Relaxed structures: SrSbO2Cl

Films of SrSbO2Cl with (100) faces were cut to different thicknesses. Each has the bulk's composition, and bare surfaces. Indices refer to the conventional cell of the ordered crystal (Cmcm). The in-plane lattice was held at the bulk's, and all atoms relaxed.

SrSbO2Cl (Cmcm), relaxed in HSE06 (VASP):
{"group": "Cmcm", "cell": {"a": 5.681, "b": 12.232, "c": 5.444}, "sites": [["Cl", "4c", 0, 0.2434, 0.25], ["O", "8e", 0.223, 0.5, 0], ["Sb", "4c", 0, 0.4249, 0.75], ["Sr", "4c", 0, 0.1209, 0.75]]}

SrSbO2Cl (Cmcm), relaxed in PBEsol (VASP):
{"group": "Cmcm", "cell": {"a": 5.636, "b": 11.964, "c": 5.44}, "sites": [["Cl", "4c", 0, 0.2439, 0.25], ["O", "8e", 0.2269, 0.5, 0], ["Sb", "4c", 0, 0.4223, 0.75], ["Sr", "4c", 0, 0.1219, 0.75]]}

SrSbO2Cl (Cmcm), relaxed in LDA (SIESTA):
{"group": "Cmcm", "cell": {"a": 5.591, "b": 11.729, "c": 5.454}, "sites": [["Cl", "4c", 0, 0.2444, 0.25], ["O", "8e", 0.2319, 0.5, 0], ["Sb", "4c", 0, 0.4192, 0.75], ["Sr", "4c", 0, 0.1212, 0.75]]}

The (100) surface of SrSbO2Cl (Cmcm), 5.6 Å film, relaxed in HSE06 (VASP):
20
Lattice="12.2341 0 0 0 5.4435 0 0 0 18.3758" pbc="T T F"
O 0 0 4.513
O 0 2.722 4.513
Sb 11.326 1.361 5.592
Sb 0.908 4.083 5.592
O 0 0 7.055
O 0 2.722 7.055
Sr 1.381 1.361 8.417
Sr 10.853 4.083 8.417
Cl 4.407 1.361 8.618
Cl 7.827 4.083 8.618
Cl 10.524 1.361 9.757
Cl 1.71 4.083 9.757
Sr 7.498 1.361 9.959
Sr 4.736 4.083 9.959
O 6.117 0 11.321
O 6.117 2.722 11.321
Sb 5.209 1.361 12.783
Sb 7.025 4.083 12.783
O 6.117 0 13.863
O 6.117 2.722 13.863

The (100) surface of SrSbO2Cl (Cmcm), 5.6 Å film, relaxed in PBEsol (VASP):
20
Lattice="11.9642 0 0 0 5.4397 0 0 0 18.3758" pbc="T T F"
O 0 0 4.474
O 0 2.72 4.474
Sb 11.049 1.36 5.574
Sb 0.915 4.08 5.574
O 0 0 7.05
O 0 2.72 7.05
Sr 1.346 1.36 8.422
Sr 10.618 4.08 8.422
Cl 4.341 1.36 8.668
Cl 7.623 4.08 8.668
Cl 10.323 1.36 9.708
Cl 1.641 4.08 9.708
Sr 7.329 1.36 9.954
Sr 4.636 4.08 9.954
O 5.982 0 11.325
O 5.982 2.72 11.325
Sb 5.067 1.36 12.802
Sb 6.897 4.08 12.802
O 5.982 0 13.902
O 5.982 2.72 13.902

The (100) surface of SrSbO2Cl (Cmcm), 5.6 Å film, relaxed in r2SCAN (VASP):
20
Lattice="12.1502 0 0 0 5.4548 0 0 0 18.3758" pbc="T T F"
O 0 0 4.511
O 0 2.727 4.511
Sb 11.24 1.364 5.596
Sb 0.911 4.091 5.596
O 0 0 7.059
O 0 2.727 7.059
Sr 1.378 1.364 8.43
Sr 10.772 4.091 8.43
Cl 4.405 1.364 8.632
Cl 7.746 4.091 8.632
Cl 10.48 1.364 9.744
Cl 1.67 4.091 9.744
Sr 7.453 1.364 9.946
Sr 4.697 4.091 9.946
O 6.075 0 11.316
O 6.075 2.727 11.316
Sb 5.165 1.364 12.78
Sb 6.986 4.091 12.78
O 6.075 0 13.865
O 6.075 2.727 13.865

The (100) surface of SrSbO2Cl (Cmcm), 8.5 Å film, relaxed in HSE06 (VASP):
30
Lattice="12.2341 0 0 0 5.4435 0 0 0 21.1938" pbc="T T F"
O 0 0 6.451
O 0 2.722 6.451
Cl 4.71 1.361 6.746
Cl 7.524 4.083 6.746
Sb 11.368 1.361 7.569
Sb 0.866 4.083 7.569
Sr 7.575 1.361 7.782
Sr 4.659 4.083 7.782
O 0 0 8.981
O 0 2.722 8.981
O 6.117 0 9.345
O 6.117 2.722 9.345
Sr 1.257 1.361 10.597
Sb 5.195 1.361 10.597
Cl 9.135 1.361 10.597
Cl 3.099 4.083 10.597
Sb 7.039 4.083 10.597
Sr 10.977 4.083 10.597
O 6.117 0 11.849
O 6.117 2.722 11.849
O 0 0 12.212
O 0 2.722 12.212
Sr 7.575 1.361 13.411
Sr 4.659 4.083 13.411
Sb 11.368 1.361 13.625
Sb 0.866 4.083 13.625
Cl 4.71 1.361 14.448
Cl 7.524 4.083 14.448
O 0 0 14.742
O 0 2.722 14.742

The (100) surface of SrSbO2Cl (Cmcm), 8.5 Å film, relaxed in PBEsol (VASP):
30
Lattice="11.9642 0 0 0 5.4397 0 0 0 21.1938" pbc="T T F"
O 0 0 6.441
O 0 2.72 6.441
Cl 4.578 1.36 6.811
Cl 7.386 4.08 6.811
Sb 11.094 1.36 7.581
Sb 0.87 4.08 7.581
Sr 7.416 1.36 7.803
Sr 4.548 4.08 7.803
O 0 0 9.006
O 0 2.72 9.006
O 5.982 0 9.334
O 5.982 2.72 9.334
Sr 1.257 1.36 10.597
Sb 5.046 1.36 10.597
Cl 8.933 1.36 10.597
Cl 3.031 4.08 10.597
Sb 6.918 4.08 10.597
Sr 10.707 4.08 10.597
O 5.982 0 11.86
O 5.982 2.72 11.86
O 0 0 12.187
O 0 2.72 12.187
Sr 7.416 1.36 13.39
Sr 4.548 4.08 13.39
Sb 11.094 1.36 13.613
Sb 0.87 4.08 13.613
Cl 4.578 1.36 14.383
Cl 7.386 4.08 14.383
O 0 0 14.753
O 0 2.72 14.753

The (100) surface of SrSbO2Cl (Cmcm), 8.5 Å film, relaxed in r2SCAN (VASP):
30
Lattice="12.1502 0 0 0 5.4548 0 0 0 21.1938" pbc="T T F"
O 0 0 6.438
O 0 2.727 6.438
Cl 4.658 1.364 6.773
Cl 7.493 4.091 6.773
Sb 11.284 1.364 7.562
Sb 0.866 4.091 7.562
Sr 7.539 1.364 7.789
Sr 4.611 4.091 7.789
O 0 0 8.981
O 0 2.727 8.981
O 6.075 0 9.342
O 6.075 2.727 9.342
Sr 1.269 1.364 10.597
Sb 5.151 1.364 10.597
Cl 9.09 1.364 10.597
Cl 3.06 4.091 10.597
Sb 6.999 4.091 10.597
Sr 10.881 4.091 10.597
O 6.075 0 11.852
O 6.075 2.727 11.852
O 0 0 12.213
O 0 2.727 12.213
Sr 7.539 1.364 13.405
Sr 4.611 4.091 13.405
Sb 11.284 1.364 13.632
Sb 0.866 4.091 13.632
Cl 4.658 1.364 14.421
Cl 7.493 4.091 14.421
O 0 0 14.756
O 0 2.727 14.756

The (100) surface of SrSbO2Cl (Cmcm), 11.3 Å film, relaxed in HSE06 (VASP):
40
Lattice="12.2341 0 0 0 5.4435 0 0 0 24.0117" pbc="T T F"
O 0 0 6.271
O 0 2.722 6.271
Cl 4.682 1.361 6.86
Cl 7.552 4.083 6.86
Sb 11.359 1.361 7.379
Sb 0.875 4.083 7.379
Sr 7.546 1.361 7.884
Sr 4.688 4.083 7.884
O 0 0 8.805
O 0 2.722 8.805
O 6.117 0 9.476
O 6.117 2.722 9.476
Sr 1.341 1.361 10.332
Sr 10.894 4.083 10.332
Cl 9.262 1.361 10.395
Cl 2.973 4.083 10.395
Sb 5.194 1.361 10.731
Sb 7.04 4.083 10.731
O 0 0 12.018
O 6.117 0 11.994
O 0 2.722 12.018
O 6.117 2.722 11.994
Sb 11.311 1.361 13.281
Sb 0.923 4.083 13.281
Cl 3.145 1.361 13.617
Cl 9.09 4.083 13.617
Sr 7.458 1.361 13.68
Sr 4.776 4.083 13.68
O 0 0 14.536
O 0 2.722 14.536
O 6.117 0 15.206
O 6.117 2.722 15.206
Sr 1.429 1.361 16.128
Sr 10.805 4.083 16.128
Sb 5.242 1.361 16.632
Sb 6.992 4.083 16.632
Cl 10.799 1.361 17.151
Cl 1.435 4.083 17.151
O 6.117 0 17.74
O 6.117 2.722 17.74

The (100) surface of SrSbO2Cl (Cmcm), 11.3 Å film, relaxed in PBEsol (VASP):
40
Lattice="11.9642 0 0 0 5.4397 0 0 0 24.0117" pbc="T T F"
O 0 0 6.273
O 0 2.72 6.273
Cl 4.539 1.36 6.953
Cl 7.425 4.08 6.953
Sb 11.086 1.36 7.406
Sb 0.878 4.08 7.406
Sr 7.388 1.36 7.927
Sr 4.576 4.08 7.927
O 0 0 8.841
O 0 2.72 8.841
O 5.982 0 9.484
O 5.982 2.72 9.484
Sr 1.338 1.36 10.35
Sr 10.626 4.08 10.35
Cl 9.051 1.36 10.449
Cl 2.913 4.08 10.449
Sb 5.045 1.36 10.75
Sb 6.919 4.08 10.75
O 0 0 11.988
O 5.982 0 12.023
O 0 2.72 11.988
O 5.982 2.72 12.023
Sb 11.027 1.36 13.262
Sb 0.937 4.08 13.262
Cl 3.069 1.36 13.563
Cl 8.895 4.08 13.563
Sr 7.32 1.36 13.662
Sr 4.644 4.08 13.662
O 0 0 14.528
O 0 2.72 14.528
O 5.982 0 15.171
O 5.982 2.72 15.171
Sr 1.406 1.36 16.085
Sr 10.559 4.08 16.085
Sb 5.104 1.36 16.606
Sb 6.86 4.08 16.606
Cl 10.521 1.36 17.059
Cl 1.443 4.08 17.059
O 5.982 0 17.739
O 5.982 2.72 17.739

The (100) surface of SrSbO2Cl (Cmcm), 11.3 Å film, relaxed in r2SCAN (VASP):
40
Lattice="12.1502 0 0 0 5.4548 0 0 0 24.0117" pbc="T T F"
O 0 0 6.297
O 0 2.727 6.297
Cl 4.627 1.364 6.876
Cl 7.524 4.091 6.876
Sb 11.277 1.364 7.414
Sb 0.874 4.091 7.414
Sr 7.511 1.364 7.879
Sr 4.639 4.091 7.879
O 0 0 8.844
O 0 2.727 8.844
O 6.075 0 9.454
O 6.075 2.727 9.454
Sr 1.358 1.364 10.37
Cl 9.189 1.364 10.444
Cl 2.961 4.091 10.444
Sr 10.792 4.091 10.37
Sb 5.15 1.364 10.711
Sb 7 4.091 10.711
O 0 0 12.033
O 6.075 0 11.978
O 0 2.727 12.033
O 6.075 2.727 11.978
Sb 11.226 1.364 13.3
Sb 0.925 4.091 13.3
Cl 3.114 1.364 13.567
Sr 7.433 1.364 13.641
Sr 4.717 4.091 13.641
Cl 9.036 4.091 13.567
O 0 0 14.558
O 0 2.727 14.558
O 6.075 0 15.168
O 6.075 2.727 15.168
Sr 1.436 1.364 16.132
Sr 10.714 4.091 16.132
Sb 5.201 1.364 16.598
Sb 6.949 4.091 16.598
Cl 10.702 1.364 17.136
Cl 1.449 4.091 17.136
O 6.075 0 17.715
O 6.075 2.727 17.715

The (100) surface of SrSbO2Cl (Cmcm), 11.3 Å film, relaxed in LDA (SIESTA):
40
Lattice="11.7274 0 0 0 5.4541 0 0 0 24.0117" pbc="T T F"
O 0 0 6.333
O 0 2.727 6.333
Cl 4.387 1.364 7.063
Cl 7.341 4.091 7.063
Sb 10.842 1.364 7.487
Sb 0.886 4.091 7.487
Sr 7.257 1.364 7.961
Sr 4.47 4.091 7.961
O 0 0 8.938
O 0 2.727 8.938
O 5.864 0 9.452
O 5.864 2.727 9.452
Sr 1.326 1.364 10.415
Sr 10.401 4.091 10.415
Cl 8.845 1.364 10.53
Cl 2.882 4.091 10.53
Sb 4.905 1.364 10.735
Sb 6.822 4.091 10.735
O 0 0 11.99
O 5.864 0 12.022
O 0 2.727 11.99
O 5.864 2.727 12.022
Sb 10.769 1.364 13.277
Sb 0.959 4.091 13.277
Cl 2.982 1.364 13.482
Cl 8.746 4.091 13.482
Sr 7.19 1.364 13.597
Sr 4.537 4.091 13.597
O 0 0 14.56
O 0 2.727 14.56
O 5.864 0 15.074
O 5.864 2.727 15.074
Sr 1.394 1.364 16.051
Sr 10.334 4.091 16.051
Sb 4.978 1.364 16.525
Sb 6.749 4.091 16.525
Cl 10.25 1.364 16.949
Cl 1.477 4.091 16.949
O 5.864 0 17.678
O 5.864 2.727 17.678
